Relaxed point defects in RbInTe2 (I4/mcm)

Each is one defect in a periodic cell, named by the atoms that it adds and removes. Nearby atoms may have rearranged, and its site needn't be the most stable one. Unless it was free, the lattice is the bulk crystal's, which may come from another functional.

One Te vacancy (In12Rb12Te23, charge +2), loosely relaxed in r2SCAN+rVV10:
47
Lattice="-8.8171 8.8171 0 8.8171 8.8171 0 4.4086 4.4086 -11.0846" pbc="T T T"
Te 2.731 7.143 -11.059
Te 2.9 16.123 -11.034
Rb -0.128 8.924 -9.253
In -0.001 13.233 -9.252
In 8.82 13.229 -9.287
Rb -4.31 13.095 -9.25
Rb 4.419 13.251 -9.216
Rb 0.028 17.643 -9.214
In 4.437 17.656 -9.229
In 3.746 8.144 -8.704
Te 1.619 6.028 -7.562
Te 1.537 14.761 -7.445
Te 5.951 16.131 -7.386
Te 2.91 19.173 -7.391
Te 5.992 7.316 -7.328
Te 2.913 10.397 -7.346
Te -1.483 11.746 -7.345
Te 7.388 11.793 -7.328
In 0.139 4.537 -5.59
Rb 0.026 8.871 -5.555
Rb -4.35 13.255 -5.553
In 4.408 17.632 -5.557
In 4.513 8.927 -5.491
In 0.054 13.275 -5.54
Rb 4.414 13.313 -5.532
Rb 0.095 17.637 -5.528
Te -2.873 10.349 -3.754
Te 1.586 2.94 -3.726
Te -1.469 5.991 -3.742
Te 3 7.414 -3.68
Te 1.545 11.732 -3.702
Te -1.487 14.771 -3.708
Te 2.93 16.151 -3.65
Te 6.059 10.461 -3.629
In -0.665 3.748 -2.359
Rb -0.008 8.89 -1.875
Rb -4.33 13.219 -1.873
In -0.026 13.2 -1.86
In -4.356 8.872 -1.844
In 4.49 8.893 -1.805
Rb 4.295 13.301 -1.838
Rb 0.081 17.526 -1.838
Te 1.514 14.726 -0.051
Te -2.857 7.312 -0.003
Te 5.908 7.274 0
Te 2.867 10.316 -0.006
Te -5.918 10.376 -0.01

One Te vacancy (In12Rb12Te23), relaxed in r2SCAN+rVV10:
47
Lattice="-8.8171 8.8171 0 8.8171 8.8171 0 4.4086 4.4086 -11.0846" pbc="T T T"
Te 2.646 7.056 -11.016
Te 2.9 16.126 -11.031
In 4.458 8.868 -9.607
Rb -0.033 8.804 -9.247
Rb 8.818 8.846 -9.22
Rb -4.42 13.188 -9.247
In -0.007 13.218 -9.232
Rb 4.437 13.219 -9.218
In 8.787 13.197 -9.195
In 4.444 17.667 -9.23
Te 5.917 7.345 -7.583
Te 2.932 10.333 -7.59
Te 1.495 5.9 -7.38
Te -1.508 11.716 -7.355
Te 1.538 14.756 -7.433
Te 5.923 16.121 -7.374
Te 2.895 19.15 -7.38
Te 7.321 11.724 -7.257
In 4.425 8.842 -5.711
Rb 4.414 4.448 -5.573
Rb 0.03 8.812 -5.572
In 0.034 13.253 -5.557
Rb 4.41 13.257 -5.519
Rb 0.026 17.624 -5.521
In 4.379 17.608 -5.532
In 0.049 4.446 -5.393
Te 2.936 7.353 -3.777
Te -2.878 10.348 -3.763
Te 5.927 10.337 -3.816
Te 1.518 11.716 -3.704
Te -1.503 14.744 -3.711
Te 2.896 16.123 -3.628
Te 1.498 2.955 -3.476
Te -1.445 5.896 -3.482
Rb 0.01 8.844 -1.877
In -4.363 8.86 -1.858
In 4.449 8.854 -1.912
Rb -4.382 13.232 -1.877
In -0.019 13.206 -1.854
Rb 8.77 8.812 -1.837
Rb 4.405 13.174 -1.836
In -0.027 4.374 -1.467
Te 1.521 14.744 -0.052
Te -2.88 7.316 0
Te 5.824 7.254 -0.007
Te 2.85 10.236 -0.014
Te -5.907 10.345 -0.005

One Te vacancy (In12Rb12Te23, charge -2), relaxed in r2SCAN+rVV10:
47
Lattice="-8.8171 8.8171 0 8.8171 8.8171 0 4.4086 4.4086 -11.0846" pbc="T T T"
Te 1.52 11.72 -11.074
Te 2.969 7.374 -11.04
Te 2.865 16.099 -11.033
In 4.778 9.187 -9.453
Rb 4.367 4.487 -9.252
Rb 0.085 8.769 -9.245
Rb 8.705 8.824 -9.201
Rb 4.417 13.114 -9.2
In -0.022 13.207 -9.225
In 8.766 13.177 -9.203
In 4.437 17.655 -9.245
Te 1.48 5.883 -7.423
Te -1.529 11.694 -7.361
Te 1.516 14.744 -7.421
Te 5.905 16.108 -7.389
Te 2.88 19.13 -7.404
Te 5.955 7.204 -7.298
Te 2.797 10.361 -7.309
Te 7.274 11.689 -7.315
In 4.366 8.775 -5.652
Rb 4.367 4.405 -5.565
Rb 0.002 8.78 -5.574
In 0.005 13.228 -5.537
Rb 4.373 13.213 -5.522
Rb -0.011 17.597 -5.514
In 4.359 17.595 -5.537
In 0.014 4.416 -5.436
Te 1.565 2.79 -3.785
Te -1.621 5.971 -3.805
Te -2.888 10.342 -3.755
Te 5.89 10.296 -3.773
Te 2.868 7.275 -3.688
Te 1.491 11.696 -3.673
Te -1.528 14.724 -3.684
Te 2.883 16.109 -3.607
Rb 4.315 4.392 -1.878
Rb -0.017 8.728 -1.881
In 4.41 8.815 -1.894
In -4.368 8.855 -1.851
Rb 8.746 8.945 -1.842
In -0.035 13.199 -1.832
Rb 4.538 13.161 -1.841
In 0.357 4.771 -1.664
Te 1.531 14.75 -0.057
Te 5.841 7.249 -0.006
Te -5.912 10.34 0.001
Te 2.841 10.25 -0.01

One Te vacancy (In12Rb12Te23, charge -1, atomic moments summing to 0.6 μB), relaxed in r2SCAN+rVV10:
47
Lattice="-8.8171 8.8171 0 8.8171 8.8171 0 4.4086 4.4086 -11.0846" pbc="T T T"
Te 1.522 11.717 -11.081
Te 2.798 7.207 -11.028
Te 2.885 16.113 -11.031
In 4.604 9.023 -9.527
Rb 4.391 4.419 -9.248
Rb 0.014 8.797 -9.245
Rb 8.744 8.835 -9.21
In -0.014 13.213 -9.23
Rb 4.425 13.151 -9.208
In 8.779 13.191 -9.204
In 4.437 17.661 -9.233
Te 1.494 5.9 -7.416
Te 5.935 7.266 -7.416
Te 2.853 10.349 -7.418
Te -1.517 11.707 -7.358
Te 1.531 14.754 -7.433
Te 5.915 16.114 -7.378
Te 2.886 19.145 -7.387
Te 7.297 11.706 -7.295
In 4.404 8.816 -5.664
Rb 4.392 4.436 -5.567
Rb 0.021 8.79 -5.566
In 0.027 13.242 -5.551
Rb 4.399 13.233 -5.521
Rb 0.003 17.613 -5.521
In 4.371 17.606 -5.534
In 0.039 4.437 -5.437
Te -2.88 10.346 -3.757
Te 5.921 10.328 -3.783
Te 1.53 2.855 -3.669
Te -1.537 5.929 -3.669
Te 2.909 7.317 -3.721
Te 1.509 11.706 -3.693
Te -1.512 14.733 -3.701
Te 2.892 16.117 -3.618
Rb 4.37 4.404 -1.88
Rb -0.003 8.776 -1.881
In 4.439 8.845 -1.899
In -4.364 8.858 -1.854
Rb 8.765 8.868 -1.84
In -0.026 13.198 -1.846
Rb 4.462 13.171 -1.839
In 0.141 4.533 -1.584
Te 1.524 14.744 -0.053
Te 5.84 7.258 -0.006
Te -5.914 10.341 -0.004
Te 2.852 10.254 -0.011

One Te vacancy (In12Rb12Te23, charge +1, atomic moments summing to 0.6 μB), relaxed in r2SCAN+rVV10:
47
Lattice="-8.8171 8.8171 0 8.8171 8.8171 0 4.4086 4.4086 -11.0846" pbc="T T T"
Te 2.781 7.191 -11.075
Te 10.324 11.697 -11.082
Te 2.899 16.124 -11.038
Rb -0.088 8.909 -9.254
Rb -4.32 13.131 -9.25
In 8.839 13.255 -9.268
Rb 8.823 8.823 -9.207
In 0.004 13.232 -9.245
Rb 4.424 13.238 -9.211
In 4.442 17.66 -9.238
In 3.685 8.09 -8.64
Te 1.622 6.028 -7.514
Te 7.367 11.776 -7.376
Te 1.544 14.763 -7.431
Te 5.952 16.143 -7.396
Te 2.918 19.173 -7.405
Te 5.996 7.298 -7.301
Te 2.896 10.415 -7.328
Te -1.485 11.741 -7.338
In 0.129 4.519 -5.574
Rb 0.04 8.856 -5.557
Rb -4.369 13.26 -5.555
In 4.405 17.634 -5.559
In 4.489 8.913 -5.48
In 0.054 13.271 -5.538
Rb 4.435 13.299 -5.532
Rb 0.076 17.657 -5.529
Te -1.506 6.036 -3.761
Te -2.871 10.355 -3.761
Te 1.642 2.896 -3.742
Te 6.048 10.459 -3.672
Te 1.54 11.733 -3.692
Te -1.485 14.766 -3.701
Te 2.925 16.151 -3.654
Te 2.977 7.383 -3.639
In -0.703 3.701 -2.45
Rb -0.004 8.873 -1.878
Rb -4.342 13.224 -1.875
In -0.02 13.208 -1.853
In -4.353 8.872 -1.846
In 4.5 8.905 -1.822
Rb 4.348 13.299 -1.843
Rb 0.071 17.572 -1.839
Te 1.521 14.744 -0.051
Te -2.856 7.32 0.001
Te 2.879 10.328 -0.008
Te -5.911 10.366 -0.005
